Relaxed structures: SrZrTeO6

In SrZrTeO6, one Zr atom in 6 was replaced by Ti, Hf or Ta. All runs used one cell of 54 atoms, in which the atoms and the lattice relaxed.

SrZrTeO6 (P312), relaxed in r2SCAN+D3(BJ):
{"group": "P312", "cell": {"a": 5.404, "c": 5.226}, "sites": [["O", "6l", 0.3884, 0.0237, 0.7079], ["Sr", "1a", 0, 0, 0], ["Te", "1f", "2/3", "1/3", 0.5], ["Zr", "1d", "1/3", "2/3", 0.5]]}

SrZrTeO6 (P312), relaxed in HISS:
{"group": "P312", "cell": {"a": 5.377, "c": 5.272}, "sites": [["O", "6l", 0.3896, 0.0255, 0.7026], ["Sr", "1a", 0, 0, 0], ["Te", "1f", "2/3", "1/3", 0.5], ["Zr", "1d", "1/3", "2/3", 0.5]]}

Ti substituting for Zr in SrZrTeO6 (P312), 1 in 6, relaxed in r2SCAN:
{"group": "R32", "cell": {"a": 9.313, "c": 31.737}, "sites": [["O", "18f", 0.0728, 0.2187, 0.2985], ["O", "18f", 0.0789, 0.205, 0.9664], ["O", "18f", 0.0823, 0.2191, 0.7992], ["O", "18f", 0.0831, 0.2209, 0.1319], ["O", "18f", 0.0842, 0.2204, 0.4656], ["O", "18f", 0.0885, 0.2232, 0.6329], ["Sr", "18f", 0.001, 0.664, 0.4163], ["Te", "9d", 0, 0.3247, 0], ["Te", "9e", 0, 0.3327, 0.5], ["Ti", "3a", 0, 0, 0], ["Zr", "3b", 0, 0, 0.5], ["Zr", "6c", 0, 0, 0.1658], ["Zr", "6c", 0, 0, 0.3335]]}

Ti substituting for Zr in SrZrTeO6 (P312), 1 in 6, relaxed in PBEsol:
{"group": "R32", "cell": {"a": 9.301, "c": 31.585}, "sites": [["O", "18f", 0.0735, 0.2179, 0.2981], ["O", "18f", 0.0793, 0.2044, 0.9661], ["O", "18f", 0.0827, 0.2183, 0.7989], ["O", "18f", 0.0836, 0.22, 0.1315], ["O", "18f", 0.0845, 0.2195, 0.4653], ["O", "18f", 0.0888, 0.2222, 0.6325], ["Sr", "18f", 0.0009, 0.6642, 0.4163], ["Te", "9d", 0, 0.3249, 0], ["Te", "9e", 0, 0.3327, 0.5], ["Ti", "3a", 0, 0, 0], ["Zr", "3b", 0, 0, 0.5], ["Zr", "6c", 0, 0, 0.1658], ["Zr", "6c", 0, 0, 0.3335]]}

Ti substituting for Zr in SrZrTeO6 (P312), 1 in 6, relaxed in r2SCAN+D3(BJ):
{"group": "R32", "cell": {"a": 9.297, "c": 31.447}, "sites": [["O", "18f", 0.0727, 0.2186, 0.2982], ["O", "18f", 0.0789, 0.205, 0.9662], ["O", "18f", 0.0821, 0.2188, 0.799], ["O", "18f", 0.0832, 0.2211, 0.1315], ["O", "18f", 0.0843, 0.2204, 0.4654], ["O", "18f", 0.0886, 0.2233, 0.6326], ["Sr", "18f", 0.0016, 0.6641, 0.4162], ["Te", "9d", 0, 0.3246, 0], ["Te", "9e", 0, 0.3327, 0.5], ["Ti", "3a", 0, 0, 0], ["Zr", "3b", 0, 0, 0.5], ["Zr", "6c", 0, 0, 0.1655], ["Zr", "6c", 0, 0, 0.3336]]}

Ti substituting for Zr in SrZrTeO6 (P312), 1 in 6, relaxed in HISS:
{"group": "R32", "cell": {"a": 9.249, "c": 31.724}, "sites": [["O", "18f", 0.0727, 0.2197, 0.2991], ["O", "18f", 0.0786, 0.2055, 0.9671], ["O", "18f", 0.0824, 0.2204, 0.7997], ["O", "18f", 0.083, 0.2214, 0.1326], ["O", "18f", 0.0837, 0.2211, 0.4662], ["O", "18f", 0.0883, 0.2241, 0.6335], ["Sr", "18f", 0.0001, 0.664, 0.5837], ["Te", "9d", 0, 0.3246, 0], ["Te", "9e", 0, 0.3329, 0.5], ["Ti", "3a", 0, 0, 0], ["Zr", "3b", 0, 0, 0.5], ["Zr", "6c", 0, 0, 0.1662], ["Zr", "6c", 0, 0, 0.3333]]}

Hf substituting for Zr in SrZrTeO6 (P312), 1 in 6, relaxed in r2SCAN:
{"group": "R32", "cell": {"a": 9.368, "c": 31.667}, "sites": [["Hf", "3a", 0, 0, 0], ["O", "18f", 0.081, 0.2196, 0.2989], ["O", "18f", 0.0818, 0.2177, 0.9657], ["O", "18f", 0.0823, 0.2196, 0.799], ["O", "18f", 0.0825, 0.2199, 0.1323], ["O", "18f", 0.0825, 0.2198, 0.4656], ["O", "18f", 0.0832, 0.2202, 0.6324], ["Sr", "18f", 0.0002, 0.6664, 0.4166], ["Te", "9d", 0, 0.3322, 0], ["Te", "9e", 0, 0.3332, 0.5], ["Zr", "3b", 0, 0, 0.5], ["Zr", "6c", 0, 0, 0.1666], ["Zr", "6c", 0, 0, 0.3333]]}

Hf substituting for Zr in SrZrTeO6 (P312), 1 in 6, relaxed in PBEsol:
{"group": "R32", "cell": {"a": 9.355, "c": 31.519}, "sites": [["Hf", "3a", 0, 0, 0], ["O", "18f", 0.0817, 0.2188, 0.2986], ["O", "18f", 0.0823, 0.2171, 0.9653], ["O", "18f", 0.0827, 0.2188, 0.7987], ["O", "18f", 0.0829, 0.2189, 0.4653], ["O", "18f", 0.0829, 0.219, 0.1319], ["O", "18f", 0.0835, 0.2193, 0.632], ["Sr", "18f", 0.0002, 0.6664, 0.4166], ["Te", "9d", 0, 0.3324, 0], ["Te", "9e", 0, 0.3333, 0.5], ["Zr", "3b", 0, 0, 0.5], ["Zr", "6c", 0, 0, 0.1666], ["Zr", "6c", 0, 0, 0.3333]]}

Hf substituting for Zr in SrZrTeO6 (P312), 1 in 6, relaxed in r2SCAN+D3(BJ):
{"group": "R32", "cell": {"a": 9.352, "c": 31.378}, "sites": [["Hf", "3a", 0, 0, 0], ["O", "18f", 0.081, 0.2196, 0.2986], ["O", "18f", 0.0818, 0.2177, 0.9654], ["O", "18f", 0.0823, 0.2196, 0.7987], ["O", "18f", 0.0825, 0.2199, 0.132], ["O", "18f", 0.0825, 0.2197, 0.4654], ["O", "18f", 0.0832, 0.2202, 0.6321], ["Sr", "18f", 0.0002, 0.6664, 0.4166], ["Te", "9d", 0, 0.3322, 0], ["Te", "9e", 0, 0.3332, 0.5], ["Zr", "3b", 0, 0, 0.5], ["Zr", "6c", 0, 0, 0.1665], ["Zr", "6c", 0, 0, 0.3334]]}

Hf substituting for Zr in SrZrTeO6 (P312), 1 in 6, relaxed in HISS:
{"group": "R32", "cell": {"a": 9.308, "c": 31.649}, "sites": [["Hf", "3b", 0, 0, 0.5], ["O", "18f", 0.0813, 0.2205, 0.7995], ["O", "18f", 0.0818, 0.2192, 0.4662], ["O", "18f", 0.0821, 0.2205, 0.2996], ["O", "18f", 0.0822, 0.2206, 0.9662], ["O", "18f", 0.0822, 0.2206, 0.6329], ["O", "18f", 0.0827, 0.2209, 0.133], ["Sr", "18f", 0, 0.6665, 0.9166], ["Te", "9d", 0, 0.3333, 0], ["Te", "9e", 0, 0.3326, 0.5], ["Zr", "3a", 0, 0, 0], ["Zr", "6c", 0, 0, 0.1667], ["Zr", "6c", 0, 0, 0.3334]]}

Ta substituting for Zr in SrZrTeO6 (P312), 1 in 6, spin-polarized, relaxed in r2SCAN:
{"group": "R32", "cell": {"a": 9.373, "c": 31.659}, "sites": [["O", "18f", 0.075, 0.2047, 0.4655], ["O", "18f", 0.077, 0.2181, 0.7978], ["O", "18f", 0.0823, 0.2195, 0.2991], ["O", "18f", 0.0824, 0.2199, 0.6322], ["O", "18f", 0.0827, 0.2198, 0.9656], ["O", "18f", 0.0863, 0.2201, 0.1327], ["Sr", "18f", 0.0001, 0.666, 0.9169], ["Ta", "3b", 0, 0, 0.5], ["Te", "9d", 0, 0.3332, 0], ["Te", "9e", 0, 0.3321, 0.5], ["Zr", "3a", 0, 0, 0], ["Zr", "6c", 0, 0, 0.167], ["Zr", "6c", 0, 0, 0.3335]]}

Ta substituting for Zr in SrZrTeO6 (P312), 1 in 6, spin-polarized, relaxed in PBEsol:
{"group": "R32", "cell": {"a": 9.361, "c": 31.513}, "sites": [["O", "18f", 0.0756, 0.204, 0.9651], ["O", "18f", 0.0776, 0.217, 0.2974], ["O", "18f", 0.0828, 0.2187, 0.7987], ["O", "18f", 0.0829, 0.2191, 0.1319], ["O", "18f", 0.083, 0.2189, 0.4653], ["O", "18f", 0.0864, 0.219, 0.6323], ["Sr", "18f", 0.0001, 0.6664, 0.4169], ["Ta", "3a", 0, 0, 0], ["Te", "9d", 0, 0.3325, 0], ["Te", "9e", 0, 0.3332, 0.5], ["Zr", "3b", 0, 0, 0.5], ["Zr", "6c", 0, 0, 0.1665], ["Zr", "6c", 0, 0, 0.333]]}

Ta substituting for Zr in SrZrTeO6 (P312), 1 in 6, spin-polarized, relaxed in r2SCAN+D3(BJ):
{"group": "R32", "cell": {"a": 9.357, "c": 31.36}, "sites": [["O", "18f", 0.075, 0.2048, 0.4652], ["O", "18f", 0.077, 0.218, 0.7975], ["O", "18f", 0.0822, 0.2194, 0.2988], ["O", "18f", 0.0824, 0.22, 0.6319], ["O", "18f", 0.0828, 0.2198, 0.9653], ["O", "18f", 0.0864, 0.2202, 0.1324], ["Sr", "18f", 0.0002, 0.6659, 0.9169], ["Ta", "3b", 0, 0, 0.5], ["Te", "9d", 0, 0.3331, 0], ["Te", "9e", 0, 0.3321, 0.5], ["Zr", "3a", 0, 0, 0], ["Zr", "6c", 0, 0, 0.1669], ["Zr", "6c", 0, 0, 0.3336]]}
